Relaxed structures from a DFT study of these cases:
- the reaction Hf(NEtMe)4 → C12H31HfN4* + H* (by C-H scission; Hf(NEtMe)4 = tetrakis(ethylmethylamido)hafnium) at a full inhibitor layer of aniline (bound by aniline → C6H6N* + ½ H2; 2.0 per nm²), less one molecule per cell, on bare W(110)
- tetrakis(ethylmethylamido)hafnium adsorbed on a full inhibitor layer of aniline (bound by aniline → C6H6N* + ½ H2; 2.0 per nm²), less one molecule per cell, on bare W(110)
- the reaction Hf(NEtMe)4 → C12H31HfN4* + H* (by C-H scission; Hf(NEtMe)4 = tetrakis(ethylmethylamido)hafnium) at a full inhibitor layer of aniline (bound by aniline → C6H6N* + ½ H2; 2.0 per nm²) on bare W(110)
- tetrakis(ethylmethylamido)hafnium adsorbed on a full inhibitor layer of aniline (bound by aniline → C6H6N* + ½ H2; 2.0 per nm²) on bare W(110)

They can include metastable forms and reference structures, such as a clean host or a free molecule. Learned potentials proposed many of the starting structures, and made any amorphous part.

A slab (C30H50HfN7W84), relaxed in r2SCAN+rVV10 with the first 42 atoms held:
172
Lattice="12.9382 0 0 -5.9863 11.47 0 0 0 30" pbc="T T F"
W 3.862 0.273 6
W 11.586 0.819 6
W 6.373 1.365 6
W 1.159 1.912 6
W 8.883 2.458 6
W 3.669 3.004 6
W -1.545 3.55 6
W 6.179 4.096 6
W 0.965 4.643 6
W 8.69 5.189 6
W 3.476 5.735 6
W -1.738 6.281 6
W 5.986 6.827 6
W 0.772 7.374 6
W 8.497 7.92 6
W 3.283 8.466 6
W -1.931 9.012 6
W 5.793 9.558 6
W 0.579 10.104 6
W -4.635 10.651 6
W 3.09 11.197 6
W 0 0 8.235
W 7.724 0.546 8.235
W 2.51 1.092 8.235
W 10.235 1.639 8.235
W 5.021 2.185 8.235
W -0.193 2.731 8.235
W 7.531 3.277 8.235
W 2.317 3.823 8.235
W 10.042 4.37 8.235
W 4.828 4.916 8.235
W -0.386 5.462 8.235
W 7.338 6.008 8.235
W 2.124 6.554 8.235
W -3.09 7.101 8.235
W 4.635 7.647 8.235
W -0.579 8.193 8.235
W 7.145 8.739 8.235
W 1.931 9.285 8.235
W -3.283 9.832 8.235
W 4.441 10.378 8.235
W -0.772 10.924 8.235
W 6.377 1.341 10.448
W 8.87 2.476 10.44
W -1.714 6.275 10.448
W 3.853 0.261 10.501
W 11.59 0.832 10.477
W 1.175 1.907 10.504
W 3.69 3.008 10.507
W -1.561 3.547 10.476
W 6.183 4.082 10.465
W 0.943 4.629 10.452
W 8.692 5.216 10.457
W 3.478 5.723 10.481
W 5.964 6.816 10.488
W 0.777 7.379 10.455
W 8.48 7.948 10.452
W 3.297 8.485 10.472
W -1.952 8.994 10.483
W 5.794 9.581 10.496
W 0.573 10.087 10.47
W -4.639 10.665 10.477
W 3.101 11.207 10.475
W 7.507 3.275 12.532
W 7.694 0.529 12.6
W -0.428 5.452 12.638
W 2.144 6.578 12.576
W -3.099 7.005 12.619
W 7.149 8.723 12.597
W 1.983 9.286 12.637
W -0.723 10.867 12.606
W 2.56 1.047 12.709
W 10.163 1.659 12.69
W 5.034 2.14 12.686
W -0.186 2.753 12.748
W 2.237 3.919 12.707
W 10.081 4.376 12.696
W 7.368 5.973 12.652
W 4.675 7.642 12.664
W -0.505 8.15 12.675
W 4.468 10.38 12.698
W 0.019 0.025 12.756
W 4.964 4.896 12.822
W -3.277 9.867 12.788
N 3.764 1.826 14.408
N 9.954 3.102 14.444
N -0.541 6.88 14.412
C 8.668 7.157 14.547
C 3.783 3.236 14.649
C 2.609 5.413 14.572
C 3.987 6.04 14.587
C -1.821 7.471 14.611
C -4.403 8.642 14.583
C 10.935 2.132 14.732
C 10.454 0.759 14.804
C 2.525 3.949 14.816
C -2.955 6.588 14.769
C -1.946 8.916 14.847
C 5.478 11.165 14.755
C 0.324 1.414 14.889
C -0.608 2.523 14.906
H 9.073 2.89 14.906
H 7.821 6.565 14.931
H 4.03 7.11 14.875
C 12.855 0.042 14.967
C 5.035 3.858 15.001
H 7.563 8.989 14.965
H 1.685 9.24 15.011
C -3.265 9.47 14.974
C 5.113 5.263 15.077
H 1.837 5.959 15.128
H 0.152 7.134 15.115
H 5.189 10.18 15.135
H 4.147 1.258 15.159
H 1.334 1.614 15.226
H -2.814 5.604 15.201
H 9.526 0.565 15.335
H 5.871 3.239 15.309
H -1.119 9.424 15.336
H -0.392 3.395 15.517
H 1.815 3.574 15.546
H 5.965 5.753 15.525
H -5.414 10.822 15.479
H -3.408 10.349 15.59
H 0.249 11.108 15.586
C 1.986 9.227 16.088
H 2.85 9.904 16.171
H 2.32 8.209 16.304
C 0.5 10.995 16.66
H 7.358 0.189 16.81
H -1.338 5.77 16.926
N 0.888 9.625 16.938
H 0.876 4.647 17.125
H -2.274 7.863 17.211
H 5.116 1.06 17.309
H 2.917 5.927 17.287
H -1.561 10.894 17.331
C 5.33 0.009 17.517
H -1.481 4.21 17.736
C -1.069 5.216 17.829
H -3.311 9.086 17.944
C 0.435 5.165 17.993
N 1.039 6.476 18.124
C 2.489 6.35 18.208
C -2.667 8.221 18.166
H 2.964 7.322 18.38
Hf 0.354 8.385 18.491
H -3.309 7.421 18.559
H -0.425 11.396 18.584
H -1.542 5.702 18.687
H 0.693 4.545 18.868
H 2.789 5.694 19.039
N -1.59 8.585 19.067
H 2.186 10.9 19.212
N 1.416 9.145 20.035
H -2.72 10.083 19.999
C 2.235 10.331 20.142
C -2.067 9.238 20.276
H 3.293 10.107 20.332
H -3.722 7.907 20.765
H -1.208 9.669 20.799
H 3.066 7.165 21.04
H 1.889 10.984 20.958
H 0.578 7.564 21.099
C -2.822 8.316 21.228
C 1.292 8.386 21.269
H -2.188 7.48 21.531
C 2.596 7.795 21.797
H 3.302 8.578 22.075
H -3.129 8.858 22.125
H 0.837 9.015 22.054
H 2.409 7.188 22.685

A slab (C30H50HfN7W84), relaxed in r2SCAN+rVV10 with the first 42 atoms held:
172
Lattice="12.9382 0 0 -5.9863 11.47 0 0 0 30" pbc="T T F"
W 3.862 0.273 6
W 11.586 0.819 6
W 6.373 1.365 6
W 1.159 1.912 6
W 8.883 2.458 6
W 3.669 3.004 6
W -1.545 3.55 6
W 6.179 4.096 6
W 0.965 4.643 6
W 8.69 5.189 6
W 3.476 5.735 6
W -1.738 6.281 6
W 5.986 6.827 6
W 0.772 7.374 6
W 8.497 7.92 6
W 3.283 8.466 6
W -1.931 9.012 6
W 5.793 9.558 6
W 0.579 10.104 6
W -4.635 10.651 6
W 3.09 11.197 6
W 0 0 8.235
W 7.724 0.546 8.235
W 2.51 1.092 8.235
W 10.235 1.639 8.235
W 5.021 2.185 8.235
W -0.193 2.731 8.235
W 7.531 3.277 8.235
W 2.317 3.823 8.235
W 10.042 4.37 8.235
W 4.828 4.916 8.235
W -0.386 5.462 8.235
W 7.338 6.008 8.235
W 2.124 6.554 8.235
W -3.09 7.101 8.235
W 4.635 7.647 8.235
W -0.579 8.193 8.235
W 7.145 8.739 8.235
W 1.931 9.285 8.235
W -3.283 9.832 8.235
W 4.441 10.378 8.235
W -0.772 10.924 8.235
W 6.377 1.34 10.448
W 8.87 2.475 10.44
W -1.715 6.275 10.449
W 3.854 0.261 10.501
W 11.59 0.832 10.477
W 1.174 1.907 10.503
W 3.689 3.007 10.506
W -1.562 3.547 10.476
W 6.182 4.081 10.466
W 0.943 4.629 10.452
W 8.692 5.216 10.457
W 3.478 5.723 10.481
W 5.964 6.816 10.488
W 0.776 7.378 10.455
W 8.48 7.947 10.451
W 3.297 8.484 10.472
W -1.953 8.993 10.483
W 5.794 9.582 10.497
W 0.573 10.086 10.47
W -4.639 10.665 10.477
W 3.1 11.207 10.475
W 7.509 3.272 12.53
W 7.693 0.528 12.6
W -0.429 5.451 12.638
W 2.142 6.578 12.575
W -3.1 7.005 12.62
W 7.149 8.722 12.597
W 1.983 9.285 12.636
W -0.724 10.867 12.607
W 2.559 1.048 12.709
W 10.164 1.656 12.69
W 5.035 2.137 12.686
W -0.187 2.753 12.748
W 2.236 3.918 12.706
W 10.081 4.374 12.697
W 7.369 5.971 12.651
W 4.675 7.64 12.665
W -0.505 8.149 12.676
W 4.468 10.377 12.697
W 0.019 0.025 12.756
W 4.962 4.892 12.822
W -3.276 9.866 12.788
N 3.763 1.829 14.406
N 9.952 3.099 14.445
N -0.542 6.882 14.412
C 8.666 7.156 14.545
C 3.783 3.241 14.644
C 2.608 5.416 14.567
C 3.986 6.043 14.582
C -1.823 7.47 14.612
C -4.405 8.641 14.582
C 10.933 2.131 14.733
C 5.475 11.164 14.749
C 10.453 0.759 14.804
C 2.523 3.952 14.814
C -2.956 6.588 14.77
C -1.948 8.917 14.845
C 0.322 1.412 14.89
C -0.609 2.523 14.902
H 9.071 2.887 14.907
H 7.82 6.564 14.93
H 4.029 7.114 14.868
C 12.853 0.04 14.964
C 5.034 3.862 15.002
H 7.56 8.987 14.962
H 1.673 9.221 15.019
C -3.268 9.47 14.974
C 5.111 5.267 15.075
H 1.836 5.963 15.121
H 0.15 7.135 15.116
H 5.186 10.178 15.127
H 4.144 1.263 15.16
H 1.333 1.612 15.226
H -2.815 5.604 15.2
H 9.524 0.564 15.334
H 5.869 3.243 15.314
H -1.121 9.425 15.334
H -0.391 3.395 15.513
H 5.963 5.758 15.524
H -5.417 10.819 15.475
H 1.818 3.58 15.551
H -3.411 10.35 15.59
H 0.248 11.1 15.593
C 1.981 9.216 16.094
H 2.846 9.893 16.167
H 2.316 8.2 16.317
C 0.503 10.992 16.666
H 7.364 0.184 16.807
N 0.889 9.623 16.95
H 0.768 4.714 17.019
H -1.422 5.912 16.989
H 2.873 5.893 17.243
H -2.265 8.039 17.225
H 5.128 1.064 17.315
H -1.555 10.901 17.346
C 5.34 0.013 17.526
H -1.569 4.299 17.682
C -1.13 5.287 17.835
C 0.377 5.19 17.933
N 1.021 6.476 18.116
H -3.286 9.198 18.076
C 2.467 6.303 18.18
C -2.647 8.312 18.213
H 2.974 7.254 18.375
H -3.291 7.483 18.538
Hf 0.373 8.39 18.516
H -0.411 11.403 18.592
H -1.558 5.718 18.744
H 0.653 4.512 18.759
H 2.755 5.612 18.988
N -1.558 8.586 19.132
H 2.321 10.83 19.19
N 1.495 9.112 20.036
C 2.38 10.252 20.114
H -2.686 9.979 20.219
H 3.432 9.97 20.257
C -2.018 9.121 20.403
H -3.642 7.722 20.794
H -1.154 9.513 20.948
H 2.105 10.917 20.948
H 3.061 7.03 20.989
H 0.61 7.578 21.131
C -2.743 8.103 21.28
C 1.374 8.359 21.275
H -2.09 7.255 21.496
C 2.661 7.695 21.755
H 3.424 8.437 21.996
H 0.983 9.011 22.075
H -3.045 8.556 22.227
H 2.474 7.109 22.657

A slab (C30H50HfN7W84), relaxed in r2SCAN+rVV10 with the first 42 atoms held:
172
Lattice="12.9382 0 0 -5.9863 11.47 0 0 0 30" pbc="T T F"
W 3.862 0.273 6
W 11.586 0.819 6
W 6.373 1.365 6
W 1.159 1.912 6
W 8.883 2.458 6
W 3.669 3.004 6
W -1.545 3.55 6
W 6.179 4.096 6
W 0.965 4.643 6
W 8.69 5.189 6
W 3.476 5.735 6
W -1.738 6.281 6
W 5.986 6.827 6
W 0.772 7.374 6
W 8.497 7.92 6
W 3.283 8.466 6
W -1.931 9.012 6
W 5.793 9.558 6
W 0.579 10.104 6
W -4.635 10.651 6
W 3.09 11.197 6
W 0 0 8.235
W 7.724 0.546 8.235
W 2.51 1.092 8.235
W 10.235 1.639 8.235
W 5.021 2.185 8.235
W -0.193 2.731 8.235
W 7.531 3.277 8.235
W 2.317 3.823 8.235
W 10.042 4.37 8.235
W 4.828 4.916 8.235
W -0.386 5.462 8.235
W 7.338 6.008 8.235
W 2.124 6.554 8.235
W -3.09 7.101 8.235
W 4.635 7.647 8.235
W -0.579 8.193 8.235
W 7.145 8.739 8.235
W 1.931 9.285 8.235
W -3.283 9.832 8.235
W 4.441 10.378 8.235
W -0.772 10.924 8.235
W 6.377 1.344 10.443
W 8.872 2.475 10.445
W 0.942 4.63 10.449
W -1.714 6.272 10.443
W 8.478 7.947 10.444
W 3.851 0.265 10.494
W 11.589 0.832 10.479
W 1.174 1.906 10.503
W 3.69 3.01 10.5
W -1.562 3.545 10.481
W 6.183 4.085 10.462
W 8.695 5.214 10.455
W 3.475 5.726 10.474
W 5.966 6.815 10.481
W 0.783 7.395 10.465
W 3.302 8.485 10.473
W -1.955 8.998 10.483
W 5.792 9.584 10.492
W 0.569 10.091 10.47
W -4.632 10.664 10.482
W 3.09 11.193 10.492
W 7.507 3.286 12.534
W 7.698 0.555 12.596
W -0.424 5.454 12.636
W 7.374 5.971 12.645
W 2.153 6.58 12.57
W -3.093 7.01 12.602
W 4.683 7.641 12.634
W 7.158 8.715 12.593
W -0.745 10.912 12.593
W 2.569 1.049 12.709
W 10.171 1.655 12.703
W 5.028 2.16 12.675
W -0.178 2.751 12.749
W 2.245 3.916 12.702
W 10.082 4.376 12.712
W -0.514 8.143 12.659
W 4.489 10.395 12.695
W 0.038 0.022 12.752
W 4.971 4.91 12.82
W 1.992 9.275 12.809
W -3.285 9.845 12.798
H 0.27 9.551 13.658
N 3.782 1.836 14.409
N -0.56 6.869 14.4
N 9.993 3.079 14.452
C 8.642 7.113 14.505
C 3.791 3.248 14.639
C 2.615 5.417 14.556
C 3.987 6.055 14.586
C -1.848 7.432 14.61
C -4.442 8.596 14.592
C 11 2.127 14.721
C -2.977 6.531 14.726
C 5.557 11.16 14.743
C 10.527 0.747 14.795
C 2.532 3.957 14.81
H 7.741 0.199 14.875
C 0.387 1.42 14.885
C -0.549 2.527 14.91
H 9.128 2.861 14.939
H 7.799 6.5 14.872
H 4.027 7.118 14.885
C -2.011 8.844 14.948
C -0.011 0.046 14.964
C 5.043 3.875 14.986
H 7.52 8.931 14.977
C -3.31 9.398 15.035
C 5.116 5.281 15.069
H 1.833 5.964 15.093
H 0.112 7.102 15.133
C 2.268 9.246 15.089
H 5.284 10.178 15.13
H 4.163 1.28 15.17
H 1.399 1.623 15.215
H -2.839 5.558 15.188
H 5.88 3.26 15.293
H 3.322 9.509 15.269
H 0.063 11.408 15.254
H 9.63 0.554 15.376
H 2.209 8.175 15.351
H -1.163 9.378 15.371
H -0.337 3.394 15.529
H 1.824 3.586 15.545
H 5.964 5.772 15.523
H -5.338 10.824 15.465
H -3.458 10.314 15.589
C 1.082 11.331 15.697
N 1.418 9.976 16.045
H 6.94 1.865 16.496
C 7.195 0.859 16.839
H -0.92 5.61 16.931
H 4.218 0.091 16.987
H 4.602 8.982 17.029
H 8.218 0.874 17.225
H 1.322 5.06 17.165
H -1.499 7.244 17.16
H 4.02 10.619 17.343
N 0.545 6.995 17.512
H 2.531 6.285 17.555
C -0.822 6.494 17.583
H 6.527 0.598 17.662
H -1.973 9.205 17.678
C 4.622 9.804 17.75
H -3.369 11.265 17.691
C 1.518 5.946 17.786
Hf 1.069 8.976 17.807
H 5.652 10.155 17.84
C -2.299 11.307 17.91
C -1.803 9.965 18.448
H 3.846 0.647 18.623
H 1.513 5.612 18.833
N -0.398 9.957 18.831
H -2.333 5.785 18.963
C -1.302 6.144 18.989
N 2.696 8.942 19.02
C 4.084 9.343 19.087
H -2.422 9.668 19.31
H -0.69 5.362 19.442
H 4.689 8.495 19.447
H -1.262 7.027 19.633
H 4.21 10.141 19.839
H 5.591 0.306 19.942
C -0.156 10.709 20.049
H 1.227 7.97 20.201
C 2.284 8.272 20.246
H 0.896 10.647 20.333
H 2.871 7.361 20.429
H -0.758 10.323 20.886
H 2.389 8.923 21.127

A slab (C30H50HfN7W84), relaxed in r2SCAN+rVV10 with the first 42 atoms held:
172
Lattice="12.9382 0 0 -5.9863 11.47 0 0 0 30" pbc="T T F"
W 3.862 0.273 6
W 11.586 0.819 6
W 6.373 1.365 6
W 1.159 1.912 6
W 8.883 2.458 6
W 3.669 3.004 6
W -1.545 3.55 6
W 6.179 4.096 6
W 0.965 4.643 6
W 8.69 5.189 6
W 3.476 5.735 6
W -1.738 6.281 6
W 5.986 6.827 6
W 0.772 7.374 6
W 8.497 7.92 6
W 3.283 8.466 6
W -1.931 9.012 6
W 5.793 9.558 6
W 0.579 10.104 6
W -4.635 10.651 6
W 3.09 11.197 6
W 0 0 8.235
W 7.724 0.546 8.235
W 2.51 1.092 8.235
W 10.235 1.639 8.235
W 5.021 2.185 8.235
W -0.193 2.731 8.235
W 7.531 3.277 8.235
W 2.317 3.823 8.235
W 10.042 4.37 8.235
W 4.828 4.916 8.235
W -0.386 5.462 8.235
W 7.338 6.008 8.235
W 2.124 6.554 8.235
W -3.09 7.101 8.235
W 4.635 7.647 8.235
W -0.579 8.193 8.235
W 7.145 8.739 8.235
W 1.931 9.285 8.235
W -3.283 9.832 8.235
W 4.441 10.378 8.235
W -0.772 10.924 8.235
W 6.371 1.348 10.437
W 8.87 2.473 10.443
W -1.714 6.273 10.448
W 3.851 0.26 10.494
W 11.587 0.821 10.492
W 1.176 1.904 10.5
W 3.689 3.006 10.5
W -1.563 3.549 10.476
W 6.187 4.085 10.456
W 0.945 4.627 10.451
W 8.694 5.221 10.453
W 3.473 5.721 10.473
W 5.963 6.822 10.481
W 0.779 7.385 10.459
W 8.481 7.949 10.45
W 3.301 8.497 10.485
W -1.959 8.993 10.484
W 5.795 9.586 10.499
W 0.569 10.089 10.462
W -4.636 10.663 10.488
W 3.098 11.199 10.49
W 7.52 3.289 12.526
W 7.684 0.57 12.586
W -0.417 5.457 12.639
W 7.38 5.976 12.647
W 2.153 6.551 12.573
W -3.092 7.007 12.621
W 4.689 7.622 12.614
W 7.13 8.724 12.594
W -0.744 10.907 12.58
W 2.569 1.039 12.71
W 10.177 1.658 12.687
W 5.024 2.159 12.682
W -0.174 2.755 12.742
W 2.261 3.909 12.706
W 10.09 4.375 12.706
W -0.508 8.142 12.668
W 2.026 9.276 12.72
W 0.035 0.011 12.754
W 4.985 4.899 12.801
W -3.279 9.843 12.801
W 4.406 10.449 12.856
H 0.338 9.54 13.657
N 3.782 1.791 14.42
N 10.042 3.071 14.428
N -0.554 6.855 14.415
C 8.655 7.118 14.526
C 11.086 2.137 14.638
C 2.669 5.393 14.571
C 4.044 6.015 14.585
C -1.837 7.429 14.638
C -4.419 8.604 14.589
H 2.247 8.687 14.589
C 3.812 3.2 14.657
H 7.755 0.498 14.786
C 10.612 0.743 14.77
C 2.568 3.931 14.819
C -2.967 6.533 14.754
C 3.001 9.571 14.782
C 0.46 1.445 14.85
C -0.479 2.553 14.897
H 7.807 6.519 14.9
H 4.103 7.062 14.915
C -1.992 8.845 14.949
C 5.636 11.167 14.863
C 0.066 0.076 14.98
H 9.205 2.848 14.961
C 5.083 3.81 14.95
C 5.179 5.221 15.027
H 7.538 8.949 14.952
C -3.29 9.407 15.037
H 1.899 5.948 15.12
H 0.146 7.12 15.104
H 3.844 8.966 15.129
H 4.184 1.223 15.161
H 1.478 1.651 15.155
H 5.924 3.19 15.242
H -2.834 5.556 15.205
H 9.725 0.604 15.372
H -1.158 9.378 15.393
H 5.381 10.239 15.369
H 0.57 10.848 15.437
H -0.292 3.403 15.546
H 1.846 3.577 15.549
H 6.037 5.692 15.485
H -5.234 10.866 15.458
H -3.43 10.308 15.62
C 1.531 11.326 15.684
N 2.578 10.366 15.898
H 6.211 7.702 16.636
H 6.52 1.501 16.667
C 7.343 0.809 16.857
H 8.249 1.4 17.026
H 10.703 1.34 17.218
H 4.439 6.145 17.337
H 1.029 8.332 17.323
C 5.876 8.239 17.538
H 6.243 9.267 17.459
H 2.856 6.839 17.586
N 4.429 8.221 17.659
H 7.109 0.267 17.78
H -1.375 8.443 17.797
Hf 3.298 9.909 17.798
H -0.709 10.083 17.799
C 3.896 6.89 17.932
C 10.99 1.147 18.254
H 12.092 1.109 18.258
C -0.698 9.122 18.32
H 6.38 7.777 18.399
C 0.715 8.544 18.358
N 4.472 11.324 18.645
H 10.92 3.25 18.75
H 0.691 7.569 18.874
N 1.715 9.408 18.972
C 10.522 2.306 19.129
H 9.431 2.368 19.132
H -1.093 9.276 19.325
C 3.944 6.508 19.408
H 3.573 5.491 19.561
H 4.964 6.552 19.795
C 5.013 10.829 19.901
H 6.113 10.807 19.886
H 3.326 7.193 19.993
H 4.68 9.796 20.083
H 10.856 2.197 20.162
C 1.459 9.695 20.367
H 0.568 10.318 20.517
H 2.303 10.232 20.802
H 4.697 11.42 20.77
H 1.313 8.771 20.948

A slab (C24H44HfN6W84), relaxed in r2SCAN+rVV10 with the first 42 atoms held:
159
Lattice="12.9382 0 0 -5.9863 11.47 0 0 0 27.5" pbc="T T F"
W 3.862 0.273 6
W 11.586 0.819 6
W 6.373 1.365 6
W 1.159 1.912 6
W 8.883 2.458 6
W 3.669 3.004 6
W -1.545 3.55 6
W 6.179 4.096 6
W 0.965 4.643 6
W 8.69 5.189 6
W 3.476 5.735 6
W -1.738 6.281 6
W 5.986 6.827 6
W 0.772 7.374 6
W 8.497 7.92 6
W 3.283 8.466 6
W -1.931 9.012 6
W 5.793 9.558 6
W 0.579 10.104 6
W -4.635 10.651 6
W 3.09 11.197 6
W 0 0 8.235
W 7.724 0.546 8.235
W 2.51 1.092 8.235
W 10.235 1.639 8.235
W 5.021 2.185 8.235
W -0.193 2.731 8.235
W 7.531 3.277 8.235
W 2.317 3.823 8.235
W 10.042 4.37 8.235
W 4.828 4.916 8.235
W -0.386 5.462 8.235
W 7.338 6.008 8.235
W 2.124 6.554 8.235
W -3.09 7.101 8.235
W 4.635 7.647 8.235
W -0.579 8.193 8.235
W 7.145 8.739 8.235
W 1.931 9.285 8.235
W -3.283 9.832 8.235
W 4.441 10.378 8.235
W -0.772 10.924 8.235
W 6.378 1.338 10.436
W 8.877 2.469 10.445
W 6.191 4.076 10.443
W 0.94 4.639 10.449
W 3.865 0.283 10.47
W 11.589 0.826 10.477
W 1.172 1.91 10.495
W 3.68 3.014 10.495
W -1.568 3.544 10.47
W 8.697 5.203 10.451
W 3.466 5.736 10.478
W -1.74 6.288 10.463
W 5.966 6.814 10.479
W 0.783 7.406 10.485
W 8.481 7.919 10.451
W 3.284 8.48 10.506
W -1.936 9.011 10.468
W 5.79 9.569 10.496
W 0.572 10.075 10.502
W -4.625 10.662 10.461
W 3.085 11.183 10.507
W 7.526 3.261 12.514
W 7.664 0.538 12.595
W -0.412 5.432 12.569
W 7.368 5.993 12.625
W 2.116 6.6 12.618
W -3.13 7.071 12.614
W 7.158 8.688 12.594
W -3.267 9.841 12.583
W -0.782 10.874 12.636
W 2.57 1.065 12.698
W 10.19 1.649 12.694
W 5.036 2.142 12.664
W -0.159 2.732 12.73
W 2.268 3.933 12.711
W 10.083 4.372 12.696
W 4.982 4.882 12.734
W 4.682 7.633 12.67
W 4.482 10.383 12.699
W -5.917 11.446 12.738
W -0.617 8.188 12.765
W 1.891 9.273 12.899
N 3.816 1.768 14.389
N 10.141 3.112 14.441
C 4.226 5.978 14.532
C 11.18 2.156 14.619
C 2.84 5.392 14.572
H -3.049 6.554 14.565
C 10.666 0.785 14.737
C 3.914 3.16 14.668
H -0.944 5.432 14.703
C 5.657 11.164 14.727
H 8.281 0.273 14.841
C 0.528 1.365 14.835
C 2.695 3.934 14.81
H 4.328 7.044 14.824
C -0.37 2.52 14.876
C 5.209 3.748 14.89
C 5.368 5.164 14.93
N -1.188 7.539 14.924
H -3.119 8.342 14.938
C 0.084 0.008 14.967
H 9.328 2.908 15.015
H 4.233 1.107 15.051
H 1.549 1.55 15.148
H 6.048 3.105 15.14
H 5.346 10.187 15.1
H 2.137 5.964 15.18
H 0.531 6.373 15.167
C -2.616 7.412 15.2
N 1.918 9.68 15.177
H 6.268 5.618 15.332
C -0.539 6.296 15.309
H -3.116 10.254 15.314
H 9.85 0.694 15.434
H -5.239 10.737 15.386
H 1.96 3.596 15.538
Hf -0.192 9.38 15.538
H 0.755 11.418 15.498
H -0.148 3.337 15.558
C 1.811 11.091 15.596
H 2.767 7.861 15.709
H 3.92 9.178 15.686
C 2.893 8.913 15.95
N -1.387 10.971 16.233
H -0.743 6.011 16.346
C -2.812 10.678 16.28
H 2.568 0.107 16.4
H 5.743 1.223 16.623
C -3.046 6.986 16.601
H 8.81 7.118 16.678
H -2.826 5.937 16.806
H 1.355 7.041 17.039
H 2.755 9.033 17.025
C 2.303 11.449 16.994
H 3.395 1.975 17.103
H -3.11 9.979 17.079
H 3.367 11.25 17.119
C 5.062 0.552 17.166
H 8.122 1.044 17.168
H -2.563 7.603 17.36
N 0.056 8.649 17.511
C 3.998 1.421 17.826
H 1.76 10.887 17.754
C 0.859 7.497 17.893
H 5.667 0.11 17.966
H 0.236 6.717 18.363
H -1.448 9.823 18.361
H 3.326 0.838 18.458
H 4.501 2.155 18.459
H 1.648 7.75 18.615
C -0.744 9.05 18.664
H -1.352 8.193 19.006
H 0.695 10.39 19.606
C 0.048 9.552 19.873
H 0.672 8.771 20.31
H -0.641 9.893 20.65

A slab (C24H44HfN6W84), relaxed in r2SCAN+rVV10 with the first 42 atoms held:
159
Lattice="12.9382 0 0 -5.9863 11.47 0 0 0 27.5" pbc="T T F"
W 3.862 0.273 6
W 11.586 0.819 6
W 6.373 1.365 6
W 1.159 1.912 6
W 8.883 2.458 6
W 3.669 3.004 6
W -1.545 3.55 6
W 6.179 4.096 6
W 0.965 4.643 6
W 8.69 5.189 6
W 3.476 5.735 6
W -1.738 6.281 6
W 5.986 6.827 6
W 0.772 7.374 6
W 8.497 7.92 6
W 3.283 8.466 6
W -1.931 9.012 6
W 5.793 9.558 6
W 0.579 10.104 6
W -4.635 10.651 6
W 3.09 11.197 6
W 0 0 8.235
W 7.724 0.546 8.235
W 2.51 1.092 8.235
W 10.235 1.639 8.235
W 5.021 2.185 8.235
W -0.193 2.731 8.235
W 7.531 3.277 8.235
W 2.317 3.823 8.235
W 10.042 4.37 8.235
W 4.828 4.916 8.235
W -0.386 5.462 8.235
W 7.338 6.008 8.235
W 2.124 6.554 8.235
W -3.09 7.101 8.235
W 4.635 7.647 8.235
W -0.579 8.193 8.235
W 7.145 8.739 8.235
W 1.931 9.285 8.235
W -3.283 9.832 8.235
W 4.441 10.378 8.235
W -0.772 10.924 8.235
W 6.377 1.337 10.435
W 8.876 2.468 10.446
W 6.191 4.078 10.442
W 0.941 4.641 10.449
W 8.481 7.919 10.449
W 3.864 0.282 10.469
W 11.59 0.825 10.476
W 1.172 1.912 10.494
W 3.681 3.014 10.494
W -1.568 3.543 10.471
W 8.698 5.202 10.451
W 3.465 5.736 10.478
W -1.739 6.288 10.464
W 5.966 6.814 10.478
W 0.782 7.407 10.488
W 3.284 8.481 10.508
W -1.934 9.011 10.47
W 5.79 9.569 10.495
W 0.571 10.073 10.505
W -4.624 10.661 10.46
W 3.086 11.181 10.508
W 7.523 3.262 12.514
W 7.662 0.54 12.593
W -0.415 5.434 12.571
W 7.367 5.994 12.625
W 2.113 6.605 12.621
W -3.131 7.069 12.608
W 7.158 8.689 12.591
W -3.264 9.842 12.584
W -0.785 10.871 12.637
W 2.569 1.062 12.697
W 10.191 1.644 12.691
W 5.034 2.146 12.655
W -0.159 2.733 12.729
W 2.268 3.934 12.71
W 10.08 4.365 12.698
W 4.982 4.884 12.734
W 4.68 7.635 12.669
W 4.48 10.389 12.705
W -5.912 11.448 12.729
W -0.616 8.193 12.78
W 1.887 9.275 12.905
N 3.812 1.769 14.379
N 10.135 3.082 14.439
C 4.227 5.98 14.534
C 11.178 2.129 14.614
C 2.841 5.392 14.564
H -3.036 6.544 14.559
C 10.68 0.746 14.731
C 3.911 3.162 14.662
H -1.011 5.45 14.702
C 5.692 11.142 14.725
H 8.263 0.315 14.814
C 0.538 1.37 14.839
C 2.693 3.936 14.81
H 4.329 7.045 14.827
H -3.132 8.348 14.831
C -0.377 2.509 14.877
C 5.207 3.748 14.887
C 5.366 5.163 14.931
N -1.197 7.559 14.926
C 0.115 0.009 14.961
H 4.242 1.12 15.033
H 9.323 2.878 15.014
H 6.045 3.103 15.139
H 2.13 5.976 15.15
H 5.405 10.161 15.1
H 1.556 1.568 15.154
H 0.489 6.34 15.17
C -2.632 7.435 15.167
N 1.909 9.719 15.175
H 6.269 5.615 15.33
C -0.582 6.297 15.312
H 9.869 0.635 15.434
H -5.189 10.744 15.363
H 0.709 11.444 15.408
H 1.961 3.601 15.542
H -0.168 3.332 15.555
Hf -0.181 9.379 15.617
C 1.767 11.136 15.559
H 2.87 7.957 15.699
H 3.932 9.348 15.71
C 2.924 9.01 15.954
H -3.028 9.789 15.992
H 2.633 0.016 16.287
H -0.793 6.018 16.35
N -1.319 10.945 16.448
C -3.11 7.084 16.572
H 8.741 7.194 16.596
C -2.733 10.639 16.609
H 5.884 1.162 16.747
H -2.875 6.054 16.848
H 1.523 6.923 16.846
H 4.167 1.46 16.91
C 8.187 0.057 16.97
H 2.76 9.108 17.029
C 4.961 0.733 17.141
H 8.04 1.13 17.109
H 3.253 11.311 17.151
H -2.677 7.753 17.316
N 0.2 8.456 17.477
H -3.011 10.405 17.648
C 1.049 7.306 17.746
H 1.612 10.999 17.721
H 0.471 6.477 18.188
H 1.859 7.538 18.45
H -1.235 9.573 18.492
C 5.059 0.674 18.665
C -0.566 8.739 18.688
H -1.203 7.87 18.937
H 5.889 0.055 18.999
H 4.142 0.287 19.113
H 5.211 1.684 19.052
H 1.049 9.795 19.7
C 0.278 9.054 19.926
H 0.775 8.167 20.319
H -0.357 9.454 20.719
